Relaxed surfaces of Fe3Au2Ag3 (P4/mmm)

Miller indices refer to the conventional cell with roughly a = 2.9 Å, c = 14.8 Å. A slab's termination, or an adsorbate's site, needn't be the most stable one. Unless it was free, the lattice is the bulk crystal's, which may come from another functional.

A (001) slab (6 Ag, 4 Au and 6 Fe atoms), relaxed in r2SCAN with the first 10 atoms held:
16
Lattice="2.9287 0 0 0 2.9287 0 0 0 41.1148" pbc="T T F"
Fe 1.464 1.464 13.024
Fe 0 0 14.385
Fe 1.464 1.464 15.746
Au 0 0 17.482
Ag 1.464 1.464 19.545
Ag 0 0 21.57
Ag 1.464 1.464 23.595
Au 0 0 25.658
Fe 1.464 1.464 27.394
Fe 0 0 28.755
Ag 0 0 7.249
Ag 1.464 1.464 9.23
Au 0 0 11.296
Fe 1.464 1.464 30.11
Au 0 0 31.859
Ag 1.464 1.464 33.878
